Relaxed structures: P21/m HfTe3(001) on P63/mmc La(0001)

5 cells of HfTe3(001) on 10 of La(0001), with [1-20] along [5-4-10]; the film is strained by +4.4% and +0.6% in the plane and −0.9% along its normal. The learned potential PET-MAD placed the film on the substrate, for up to three pairs of terminations. DFT then relaxed up to 6 Å on each side of the interface, with the rest of the substrate held and the rest of the film rigid, and the same atoms of each slab alone.

The interface (20 Hf, 40 La and 60 Te atoms), relaxed in r2SCAN+rVV10:
120
Lattice="-1.8751 9.7435 0 -11.2508 -6.4957 0 0 0 40.96" pbc="T T F"
La -11.247 -4.337 6.547
La -9.372 -1.089 6.547
La -5.621 -1.089 6.547
La -11.247 2.159 6.547
La -7.496 2.159 6.547
La -3.746 2.159 6.547
La -9.372 5.407 6.547
La -5.621 5.407 6.547
La -1.871 5.407 6.547
La -3.746 8.655 6.547
La -9.364 -3.259 9.316
La -11.239 -0.012 9.316
La -7.489 -0.012 9.316
La -3.738 -0.012 9.316
La -13.114 3.236 9.316
La -9.364 3.236 9.316
La -5.613 3.236 9.316
La -1.863 3.236 9.316
La -7.489 6.484 9.316
La -3.738 6.484 9.316
La -4.073 -2.079 12.201
La -11.264 4.249 12.237
La -4.008 4.356 12.209
La -11.246 -2.215 12.295
La -9.527 0.74 12.319
La -5.633 1.164 12.348
La -7.51 4.287 12.344
La -7.667 -2.39 12.426
La -1.973 0.917 12.434
La -1.97 7.596 12.44
La -6.427 -0.383 14.993
La -9.187 2.401 15.002
La -2.072 4.102 15.005
La -5.03 6.693 15.029
La -10.508 -4.906 15.084
La -6.843 -3.941 15.803
La -9.813 -1.306 15.792
La -2.823 0.482 15.803
La -5.663 3.184 15.801
La -1.502 7.789 15.798
Te -9.325 -3.768 17.905
Te -7.321 -1.494 17.93
Te -0.244 0.44 17.919
Te -5.245 0.742 17.914
Te -10.307 1.122 17.906
Te -3.192 3.003 17.89
Te -8.2 3.365 17.919
Te -1.062 5.311 17.88
Te -6.196 5.625 17.903
Te -4.057 7.862 17.914
Hf -6.831 -3.943 19.61
Hf -9.832 -1.332 19.599
Hf -2.738 0.563 19.601
Hf -5.688 3.186 19.602
Hf -1.563 7.743 19.597
Te -4.751 -1.667 20.66
Te -7.754 0.937 20.665
Te -0.626 2.891 20.66
Te -10.756 3.537 20.66
Te -3.625 5.471 20.659
Te -8.326 -2.637 21.689
Te -11.323 -0.042 21.694
Te -4.195 1.899 21.695
Te -7.195 4.5 21.684
Te -3.072 9.043 21.684
Hf -10.368 -4.901 22.819
Hf -6.243 -0.354 22.819
Hf -9.243 2.244 22.819
Hf -2.118 4.193 22.819
Hf -5.118 6.791 22.819
Te -5.673 -2.749 24.448
Te -8.673 -0.151 24.448
Te -1.548 1.798 24.448
Te -11.673 2.447 24.448
Te -4.548 4.396 24.448
Te -10.979 -2.542 24.511
Te -3.854 -0.593 24.511
Te -6.854 2.005 24.511
Te -9.854 4.603 24.511
Te -2.729 6.552 24.511
Te -8.232 -2.61 27.833
Te -11.232 -0.012 27.833
Te -4.106 1.937 27.833
Te -7.107 4.535 27.833
Te -2.981 9.082 27.833
Te -10.55 -5.027 27.932
Te -6.425 -0.48 27.932
Te -9.425 2.118 27.932
Te -2.299 4.067 27.932
Te -5.3 6.665 27.932
Hf -5.852 -2.877 29.557
Hf -8.852 -0.278 29.557
Hf -1.727 1.67 29.557
Hf -11.852 2.32 29.557
Hf -4.727 4.268 29.557
Te -10.882 -2.514 30.639
Te -3.756 -0.566 30.639
Te -6.756 2.032 30.639
Te -9.757 4.631 30.639
Te -2.631 6.579 30.639
Te -7.331 -1.552 31.715
Te -0.205 0.397 31.715
Te -10.331 1.047 31.715
Te -3.205 2.995 31.715
Te -6.206 5.594 31.715
Hf -9.373 -3.806 32.788
Hf -5.248 0.741 32.788
Hf -8.248 3.339 32.788
Hf -1.122 5.288 32.788
Hf -4.123 7.886 32.788
Te -11.786 -3.565 34.471
Te -4.661 -1.616 34.471
Te -9.978 -1.466 34.485
Te -2.852 0.483 34.485
Te -7.661 0.982 34.471
Te -5.852 3.081 34.485
Te -10.661 3.581 34.471
Te -3.536 5.529 34.471
Te -8.853 5.68 34.485
Te -1.727 7.628 34.485

The strained slab of P21/m HfTe3(001) alone (20 Hf and 60 Te atoms), relaxed in r2SCAN+rVV10:
80
Lattice="-1.8751 9.7435 0 -11.2508 -6.4957 0 0 0 30.24" pbc="T T F"
Te -9.23 -3.691 6.841
Te -12.229 -1.093 6.84
Te -5.104 0.857 6.84
Te -8.104 3.455 6.841
Te -3.978 8.001 6.84
Te -7.426 -1.598 6.869
Te -0.3 0.35 6.868
Te -10.425 1 6.868
Te -3.3 2.949 6.869
Te -6.3 5.548 6.869
Hf -9.834 -1.353 8.539
Hf -2.709 0.595 8.538
Hf -5.709 3.194 8.539
Hf -8.71 5.792 8.538
Hf -1.584 7.74 8.538
Te -4.753 -1.663 9.608
Te -7.753 0.935 9.608
Te -0.628 2.884 9.608
Te -10.753 3.534 9.608
Te -3.628 5.482 9.608
Te -8.327 -2.644 10.687
Te -11.327 -0.046 10.687
Te -4.201 1.903 10.686
Te -7.202 4.502 10.687
Te -3.076 9.048 10.686
Hf -10.364 -4.899 11.769
Hf -6.239 -0.352 11.769
Hf -9.239 2.247 11.769
Hf -2.114 4.195 11.769
Hf -5.114 6.794 11.769
Te -5.669 -2.747 13.398
Te -8.669 -0.148 13.398
Te -1.544 1.8 13.398
Te -11.67 2.45 13.398
Te -4.544 4.399 13.398
Te -10.976 -2.539 13.462
Te -3.85 -0.591 13.462
Te -6.85 2.008 13.462
Te -9.851 4.606 13.462
Te -2.725 6.555 13.462
Te -8.228 -2.607 16.783
Te -11.228 -0.009 16.783
Te -4.103 1.94 16.783
Te -7.103 4.538 16.783
Te -2.978 9.085 16.783
Te -10.546 -5.024 16.882
Te -6.421 -0.477 16.882
Te -9.421 2.121 16.882
Te -2.296 4.07 16.882
Te -5.296 6.668 16.882
Hf -5.848 -2.874 18.507
Hf -8.848 -0.276 18.507
Hf -1.723 1.673 18.507
Hf -11.849 2.322 18.507
Hf -4.723 4.271 18.507
Te -10.878 -2.512 19.59
Te -3.752 -0.563 19.59
Te -6.753 2.035 19.59
Te -9.753 4.633 19.59
Te -2.627 6.582 19.59
Te -7.327 -1.549 20.665
Te -0.202 0.4 20.665
Te -10.327 1.05 20.665
Te -3.202 2.998 20.665
Te -6.202 5.597 20.665
Hf -9.369 -3.803 21.739
Hf -5.244 0.744 21.739
Hf -8.244 3.342 21.739
Hf -1.119 5.291 21.739
Hf -4.119 7.889 21.739
Te -11.783 -3.562 23.421
Te -4.657 -1.613 23.421
Te -9.974 -1.463 23.435
Te -2.849 0.486 23.435
Te -7.657 0.985 23.421
Te -5.849 3.084 23.435
Te -10.657 3.583 23.421
Te -3.532 5.532 23.421
Te -8.849 5.682 23.435
Te -1.724 7.631 23.435
